Relaxed structures: amorphous Al95La5 oxynitride with 50% N

A learned potential made each cell by melting and quenching, and DFT then relaxed it at 0 K.

A cell of the glass, with its volume free (Al43La2N27O27), relaxed in r2SCAN+rVV10:
99
Lattice="10.3182 0 0 0 10.3182 0 0 0 10.3182" pbc="T T T"
N 5.287 10.246 0.124
O 2.383 10.17 0.179
Al 5.273 4.305 0.48
Al 1.844 8.508 0.529
O 2.373 2.454 0.846
Al 2.084 4.184 0.783
O 8.606 3.094 0.854
La 9.425 0.835 1.002
N 5.44 2.641 1.102
Al 6.372 6.96 1.11
N 0.151 8.645 1.18
Al 9.333 7.224 1.315
N 3.529 7.958 1.342
Al 2.372 0.9 1.627
Al 5.353 0.908 1.695
Al 7.136 2.831 1.75
N 5.492 5.578 1.891
N 7.688 7.815 1.955
Al 3.824 6.331 2.24
N 2.393 5.148 2.375
N 0.79 0.771 2.5
N 7.163 0.994 2.506
N 3.806 0.48 2.712
Al 7.331 9.437 2.802
N 9.815 6.162 2.875
Al 0.368 9.323 2.861
Al 3.624 8.848 3.116
N 7.467 3.779 3.352
Al 1.324 6.51 3.352
O 5.71 9.014 3.364
O 0.388 3.368 3.649
Al 6.209 5.174 3.62
N 1.71 8.36 3.64
O 8.982 9.246 3.551
Al 9.262 4.494 3.693
O 4.014 7.131 3.844
Al 8.717 7.348 3.848
Al 1.028 1.713 3.995
Al 2.074 4.132 4.007
Al 7.158 2.076 4.156
Al 4.012 1.185 4.435
O 7.219 6.444 4.511
N 2.583 2.426 4.796
O 4.851 4.83 4.842
N 1.887 5.687 5.012
O 0.729 0.2 5.052
Al 5.563 8.818 5.079
N 5.579 1.874 5.151
O 4.032 9.832 5.203
Al 1.049 8.72 5.336
N 9.274 4.881 5.532
Al 3.762 6.261 5.464
N 9.783 7.668 5.487
N 8.257 1.75 5.556
O 7.079 9.515 5.711
Al 9.713 0.829 5.954
Al 5.346 3.524 6.016
Al 0.31 6.001 5.978
Al 7.674 5.712 6.185
O 4.954 7.621 6.159
Al 8.399 8.479 6.445
Al 6.629 0.892 6.45
Al 8.838 3.366 6.456
Al 2.052 2.182 6.6
O 0.252 2.252 6.603
N 6.921 4.111 6.664
O 2.17 8.464 6.658
Al 3.635 9.58 6.994
O 9.35 9.88 7.101
O 2.751 0.769 7.337
N 7.434 7.167 7.35
N 3.724 5.995 7.446
O 4.473 3.188 7.534
O 5.334 10.231 7.522
O 0.842 6.203 7.626
Al 5.269 7.123 7.874
O 2 3.303 8.019
Al 2.394 7.235 7.95
Al 3.409 4.425 8.215
N 7.227 1.454 8.257
Al 7.158 3.375 8.34
N 8.992 3.738 8.305
Al 8.82 0.512 8.465
O 3.814 8.438 8.512
Al 0.324 3.085 8.736
Al 6.37 10.304 9.019
Al 7.735 7.524 9.119
O 10.17 1.356 9.204
La 3.738 1.582 9.346
Al 0.376 6.081 9.315
O 7.972 9.413 9.272
O 1.677 7.275 9.6
O 6.722 4.409 9.73
N 5.933 7.405 9.705
O 3.643 4.469 10.001
Al 8.837 4.465 10.029
N 8.966 6.41 9.995
N 0.57 4.42 10.089
Al 4.508 8.606 10.208

A cell of the glass, with its volume free (Al43La2N27O27), relaxed in r2SCAN+rVV10:
99
Lattice="10.3139 0 0 0 10.3139 0 0 0 10.3139" pbc="T T T"
O 7.925 6.163 0.049
N 2.494 7.505 0.047
N 0.74 5.565 0.266
Al 3.207 9.199 0.304
O 1.911 2.555 0.372
Al 5.6 0.416 0.692
Al 7.984 2.385 0.674
Al 9.297 5.129 0.66
Al 6.458 5.268 0.708
Al 8.477 9.632 0.893
Al 0.934 7.242 0.988
Al 5.55 8.247 1.306
O 9.976 8.592 1.323
La 3.233 5.428 1.374
O 1.974 10.209 1.508
O 8.789 0.998 1.557
N 6.942 3.657 1.583
N 4.38 1.412 1.818
N 5.718 6.519 1.773
N 6.795 9.575 1.773
Al 2.244 1.651 1.909
O 4.106 8.865 2.271
Al 5.356 2.905 2.401
O 0.587 2.127 2.521
N 9.246 5.101 2.54
Al 0.943 9.152 2.559
N 1.677 7.422 2.759
Al 0.154 3.755 3.05
Al 7.844 3.947 3.162
Al 4.08 0.184 3.257
Al 9.534 1.166 3.285
N 1.709 4.518 3.406
Al 6.447 6.747 3.453
Al 6.968 9.57 3.605
O 6.448 2.484 3.731
N 4.455 4.101 3.679
Al 3.295 7.895 3.726
O 2.726 1.61 3.827
O 9.084 2.895 4.001
Al 8.829 6.305 3.97
N 7.873 7.952 3.966
N 0.309 10.033 3.978
Al 1.29 6.173 4.178
O 4.973 7.199 4.237
Al 2.813 3.38 4.301
N 7.164 5.227 4.35
O 3.02 9.488 4.438
N 5.451 10.299 4.501
N 8.186 0.451 4.569
Al 4.292 5.644 4.798
Al 5.96 3.8 4.932
Al 9.189 9.179 4.861
Al 1.667 0.606 5.086
Al 6.615 1.259 5.079
N 2.789 6.569 5.108
N 10.106 6.553 5.194
O 0.46 1.871 5.742
Al 8.941 2.153 5.906
Al 4.33 9.824 5.927
O 6.99 2.74 6.002
O 2.577 3.506 6.048
O 5.041 4.773 6.178
N 2.76 0.387 6.623
O 9.545 9.025 6.595
Al 3.073 7.119 6.79
Al 10.284 7.364 6.826
O 9.41 3.708 6.88
La 7.446 5.515 6.911
O 4.311 8.322 6.883
Al 0.951 3.264 6.963
N 5.523 0.157 7.481
Al 3.405 4.316 7.48
N 8.497 1.284 7.632
N 1.575 7.741 7.611
Al 3.925 1.079 7.952
O 3.652 6.01 8.035
O 9.142 6.766 8.029
Al 2 9.526 7.955
Al 9.349 10.04 8.065
O 4.279 2.839 8.185
N 1.629 4.59 8.215
O 6.518 7.36 8.184
Al 5.355 8.695 8.302
Al 8.725 2.981 8.407
Al 7.007 0.586 8.48
O 0.718 2.294 8.471
O 7.111 3.889 8.5
Al 1.916 6.339 8.925
O 0.547 10.071 8.892
Al 7.991 7.528 9.126
N 2.992 0.197 9.273
Al 5.675 3.182 9.251
N 8.13 9.387 9.36
Al 1.476 1.164 9.553
Al 0.849 3.762 9.688
N 6.539 1.637 9.952
N 9.289 3.435 10.135
N 5.045 9.097 10.099
O 5.014 4.456 10.305

A cell of the glass, with its volume free (Al42La3N27O27), relaxed in r2SCAN+rVV10:
99
Lattice="10.4522 0 0 0 10.4522 0 0 0 10.4522" pbc="T T T"
N 5.44 3.408 0.044
N 6.358 6.433 0.102
Al 8.948 9.247 0.127
Al 1.882 2.938 0.171
N 4.587 0.843 0.492
N 0.475 1.955 0.646
Al 4.571 6.928 0.593
N 8.931 7.514 0.806
N 1.986 9.499 1.049
Al 5.917 4.836 1.123
Al 6.896 8.069 1.319
O 4.869 8.512 1.286
Al 4.42 2.473 1.388
O 9.666 10.193 1.421
N 1.523 6.463 1.52
Al 3.815 9.988 1.469
Al 0.817 0.467 1.685
N 2.807 3.311 1.712
La 9.051 3.13 1.865
N 4.387 5.683 1.926
Al 10.111 6.812 2.069
O 7.121 4.389 2.282
Al 2.646 5.091 2.28
O 7.398 9.405 2.335
Al 1.912 8.117 2.414
Al 8.795 10.331 2.921
O 5.185 2.278 3.009
O 3.349 0.272 3.057
O 7.942 1.435 3.055
N 6.649 7.062 3.101
N 9.532 5.441 3.179
O 0.292 8.157 3.176
O 0.308 0.94 3.333
Al 4.818 6.801 3.322
Al 7.686 5.536 3.505
Al 6.335 1.153 3.708
N 3.303 7.961 3.72
Al 7.1 8.609 4.032
N 2.196 4.98 4.111
O 5.749 9.871 4.121
La 3.186 2.794 4.259
Al 3.995 9.641 4.251
Al 0.382 5.156 4.46
N 8.709 9.464 4.567
Al 0.605 0.724 5.021
O 4.562 6.069 4.961
Al 10.339 8.426 4.96
Al 2.747 6.643 5.07
N 7.319 4.899 5.292
O 0.7 6.707 5.341
O 1.34 9.615 5.329
N 6.673 1.511 5.524
O 10.067 3.916 5.614
Al 8.078 0.329 5.822
O 1.59 2.026 5.783
O 6.92 7.651 5.755
Al 6.036 6.126 5.877
O 3.891 10.421 5.929
Al 6.59 3.296 6.029
N 9.753 0.92 6.307
O 4.799 2.982 6.434
Al 8.784 4.756 6.536
Al 5.182 1.143 6.613
Al 0.099 2.511 6.695
Al 2.521 9.445 6.657
N 2.635 7.534 6.791
N 9.922 8.32 6.828
Al 8.111 8.066 6.996
Al 0.72 7.074 7.258
N 7.746 9.819 7.394
O 7.637 3.663 7.467
O 5.528 5.699 7.519
O 10.145 5.553 7.585
Al 9.621 9.98 7.582
Al 3.576 7.93 8.347
N 5.405 0.881 8.42
N 10.116 2.796 8.432
O 7.821 6.922 8.359
O 5.331 8.361 8.355
N 2.747 9.692 8.539
La 4.091 4.13 8.586
Al 6.447 9.766 8.639
Al 6.08 6.806 8.747
Al 8.284 3.238 9.046
Al 10.407 4.501 9.011
O 1.018 7.46 9.146
O 2.818 2.243 9.247
Al 3.726 0.708 9.259
N 10.157 10.048 9.32
N 3.607 6.574 9.573
Al 9.853 1.398 9.731
O 1.575 4.604 9.722
Al 1.337 9.216 9.688
Al 6.141 1.678 10.063
N 7.991 1.775 10.07
N 8.925 4.65 10.075
Al 8.251 6.316 10.079
Al 1.896 6.328 10.192
O 7.201 9.233 10.165

A cell of the glass, with its volume free (Al43La2N27O27), relaxed in r2SCAN+rVV10:
99
Lattice="10.3728 0 0 0 10.3728 0 0 0 10.3728" pbc="T T T"
Al 6.182 4.347 0.004
Al 1.586 8.817 0.105
N 3.125 9.777 0.087
N 5.754 10.202 0.168
N 8.606 8.286 0.261
O 9.535 2.784 0.436
N 7.995 5.025 0.406
Al 7.618 9.871 0.389
O 3.798 1.998 0.883
N 1.73 4.006 0.993
Al 7.911 6.762 1.035
Al 1.74 5.821 1.163
Al 3.619 3.845 1.366
Al 5.919 2.006 1.461
Al 4.594 7.175 1.483
Al 4.339 10.117 1.467
Al 8.717 3.79 1.712
O 3.554 5.81 1.757
O 6.287 6.86 1.83
O 0.829 9.043 1.764
O 5.472 3.801 1.86
Al 9.422 8.784 1.912
O 8.384 10.229 2.038
N 7.576 2.526 2.498
N 3.895 8.585 2.486
O 5.22 0.788 2.61
N 8.759 7.239 2.652
N 1.486 6.536 2.876
Al 2.044 8.31 2.925
N 9.672 4.45 3.131
La 1.207 2.829 3.276
O 3.2 3.886 3.267
Al 10.117 6.23 3.294
Al 8.458 1.089 3.375
Al 6.339 3.634 3.412
Al 7.132 6.922 3.479
Al 3.037 5.614 3.609
O 2.761 1.11 4.098
Al 4.528 1.129 4.193
O 6.438 8.359 4.184
N 10.289 0.727 4.259
N 6.95 5.174 4.328
O 4.42 6.595 4.348
Al 4.547 8.447 4.268
O 5.409 2.621 4.525
N 1.978 8.592 4.714
Al 1.572 0.015 4.841
Al 8.815 4.847 4.756
N 7.638 0.895 5
N 9.791 6.433 5.144
O 2.249 5.497 5.274
N 4.859 10.007 5.304
Al 1.26 6.99 5.41
Al 6.799 9.684 5.358
Al 5.531 5.734 5.486
Al 9.247 0.436 5.789
O 9.056 3.597 5.899
O 4.708 4.439 6.344
La 6.756 2.674 6.446
Al 2.971 4.513 6.544
O 6.251 6.898 6.497
Al 9.393 7.468 6.637
N 8.483 9.172 6.555
O 1.888 0.176 6.664
O 1.769 3.158 6.66
Al 4.479 0.008 7.065
O 9.904 1.409 7.209
N 0.95 7.386 7.188
Al 10.101 3.259 7.263
N 6.211 0.602 7.559
Al 2.177 1.712 7.584
Al 1.862 8.957 7.585
O 3.697 8.942 7.874
O 2.958 5.539 8.041
Al 7.52 9.816 8.045
Al 6.895 6.928 8.072
N 8.734 6.69 8.241
N 3.843 1.392 8.302
O 8.386 3.378 8.347
Al 1.302 6.05 8.483
N 0.267 4.503 8.631
O 6.419 8.502 8.691
Al 10.236 0.56 8.818
O 6.118 5.548 8.882
Al 8.869 4.995 9.046
N 0.597 9.3 8.992
Al 4.351 5.751 9.09
Al 5.521 1.256 9.168
N 1.263 1.733 9.251
N 8.465 0.451 9.385
Al 9.839 7.824 9.36
Al 4.685 8.921 9.44
Al 8.195 2.237 9.707
Al 2.892 1.172 9.966
Al 0.742 3.328 10.038
N 6.45 2.529 10.095
O 4.396 7.268 10.069
O 4.374 4.414 10.162
N 1.13 6.942 10.153

A cell of the glass, with its volume free (Al43La2N27O27), relaxed in r2SCAN+rVV10:
99
Lattice="10.3919 0 0 0 10.3919 0 0 0 10.3919" pbc="T T T"
Al 3.881 5.132 0
N 2.61 9.477 0.018
O 6.414 0.119 0.141
N 2.446 6.386 0.166
Al 3.555 7.889 0.253
N 8.019 3.817 0.625
N 5.475 5.695 0.805
N 0.022 8.388 0.909
O 5.498 2.561 0.996
Al 8.62 8.028 1.03
N 0.562 4.067 1.107
Al 9.328 5.061 1.056
N 2.59 1.6 1.231
O 10.335 1.014 1.337
Al 6.355 4.168 1.338
Al 1.116 9.918 1.283
O 3.341 4.259 1.488
Al 1.896 5.29 1.683
La 8.192 1.634 1.835
Al 1.068 2.383 1.783
Al 3.894 2.628 1.963
O 3.963 7.781 2.029
O 8.97 6.509 2.126
O 7.995 8.998 2.386
La 5.622 9.413 2.405
Al 0.177 7.51 2.633
Al 5.191 6.07 2.705
N 1.347 9.299 3.013
N 6.136 4.439 3.118
N 1.557 6.391 3.073
Al 2.604 7.96 3.155
O 6.215 7.374 3.256
O 1.117 2.503 3.581
O 6.508 0.962 3.694
N 3.974 2.532 3.792
Al 7.852 7.627 3.816
O 8.698 3.169 3.889
O 4.004 5.626 4.063
O 9.427 0.6 4.209
O 9.701 7.948 4.242
O 4.215 9.883 4.202
Al 7.475 4.405 4.332
Al 0.162 9.591 4.328
Al 4.795 1.113 4.549
Al 4.77 4.061 4.541
Al 10.061 2.311 4.602
Al 7.743 0.427 4.818
O 2.768 7.902 4.881
Al 2.376 2.491 4.999
N 7.999 6.048 5.072
Al 2.575 6.15 5.098
O 7.466 9.106 5.079
Al 2.849 9.54 5.506
Al 9.607 6.682 5.655
O 2.914 0.972 5.791
N 6.239 4.061 5.833
O 3.315 3.791 5.919
O 0.849 9.53 5.944
N 0.666 2.491 6.119
N 0.728 5.762 6.052
O 5.349 1.312 6.239
O 7.885 1.468 6.223
Al 6.841 5.644 6.597
Al 7.331 8.443 6.686
Al 6.48 2.548 6.784
O 6.034 7.275 6.785
N 3.361 6.332 6.9
Al 0.532 4.104 6.98
N 8.972 7.725 7.146
N 3.589 9.333 7.23
Al 4.002 0.758 7.269
Al 10.286 8.989 7.374
Al 3.471 4.592 7.531
Al 4.414 7.691 7.485
Al 1.668 6.396 7.587
Al 0.313 1.646 7.779
O 9.587 0.196 7.91
Al 7.941 0.791 7.881
O 6.943 9.707 7.891
N 1.778 4.595 8.293
N 7.389 5.39 8.392
N 1.098 8.003 8.375
N 9.84 3.228 8.469
O 1.621 0.728 8.589
N 7.036 2.243 8.587
Al 2.3 9.374 8.569
Al 8.661 6.72 8.755
N 4.21 1.415 8.913
O 4.576 4.601 8.885
Al 8.1 3.727 9.091
N 4.94 7.833 9.339
Al 6.378 9.055 9.474
Al 0.539 4.31 9.588
Al 6.2 6.372 9.656
Al 5.716 1.682 9.794
N 9.934 5.915 9.823
Al 2.859 0.954 9.992
N 7.596 7.74 9.951
Al 0.831 7.269 10.085

A cell of the glass, with its volume free (Al43La2N27O27), relaxed in r2SCAN+rVV10:
99
Lattice="10.3516 0 0 0 10.3516 0 0 0 10.3516" pbc="T T T"
O 4.114 2.049 0.117
O 5.582 4.809 0.069
N 1.342 2.587 0.224
Al 5.625 3.041 0.343
Al 6.835 6.113 0.305
N 3.202 7.066 0.331
O 7.052 10.223 0.396
Al 7.711 1.48 0.468
O 6.331 7.734 0.586
O 1.595 9.092 0.577
N 0.838 5.885 0.861
Al 3.401 8.856 0.882
Al 10.165 2.234 1.065
O 3.239 4.5 1.06
Al 2.841 2.751 1.17
Al 0.091 9.786 1.427
Al 8.26 3.796 1.504
N 8.05 5.608 1.59
Al 9.669 6.466 1.68
N 6.744 2.68 1.754
Al 2.408 5.923 1.906
N 9.236 0.785 1.951
O 9.718 8.205 2.038
N 4.128 9.532 2.37
N 9.73 3.308 2.573
La 6.932 9.335 2.658
O 3.104 2.078 2.791
O 1.023 9.723 3.037
N 2.322 7.264 3.345
Al 4.06 0.696 3.353
Al 9.376 1.724 3.539
N 2.098 4.584 3.528
Al 7.792 5.859 3.465
O 6.619 7.153 3.481
Al 0.536 7.97 3.54
Al 6.416 2.575 3.61
Al 0.268 4.445 3.623
N 9.795 6.244 3.749
O 5.745 0.863 3.821
Al 3.347 8.728 3.825
Al 3.062 3.196 4.228
O 4.828 3.173 4.427
N 7.095 4.433 4.391
O 7.939 2.074 4.507
Al 2.631 5.963 4.608
Al 1.179 10.297 4.667
N 3.013 0.175 4.939
Al 5.615 7.059 4.914
O 4.35 5.766 4.968
O 4.629 8.447 4.98
N 10.328 1.223 5.125
O 0.831 8.618 5.26
N 7.837 9.349 5.328
N 10.034 4.084 5.405
Al 5.552 4.508 5.382
Al 8.284 3.569 5.507
Al 10.118 5.914 5.629
O 1.575 5.972 6.032
Al 0.623 2.698 6.134
N 2.509 2.877 6.07
Al 8.871 0.323 6.157
N 6.621 6.662 6.309
La 5.867 10.056 6.288
Al 2.98 1.135 6.525
Al 7.877 7.957 6.605
O 7.458 1.282 6.942
N 9.485 7.048 6.897
Al 0.538 8.321 7.008
N 5.461 4.069 7.196
O 8.105 3.687 7.33
Al 3.696 3.525 7.48
N 10.008 9.868 7.484
O 4.425 1.626 7.587
Al 6.661 2.662 7.743
O 0.084 2.274 7.8
Al 1.653 5.738 7.801
Al 6.146 5.788 7.792
O 2.282 0.648 8.17
N 7.33 8.859 8.248
N 1.823 7.573 8.261
Al 0.543 0.738 8.585
Al 9.375 3.473 8.595
N 0.101 4.979 8.629
Al 9.206 6.342 8.587
O 4.771 6.57 8.599
N 2.815 4.593 8.724
Al 3.573 7.822 8.901
O 7.529 5.88 9.003
Al 8.992 9.26 8.956
Al 3.843 0.825 9.149
O 6.482 2.194 9.416
N 4.347 9.435 9.503
O 9.716 7.702 9.66
Al 6.24 9.016 9.726
O 9.951 0.083 9.982
Al 1.282 4.377 10.014
Al 3.966 5.482 9.97
Al 1.222 7.487 10.135
N 8.853 2.923 10.282
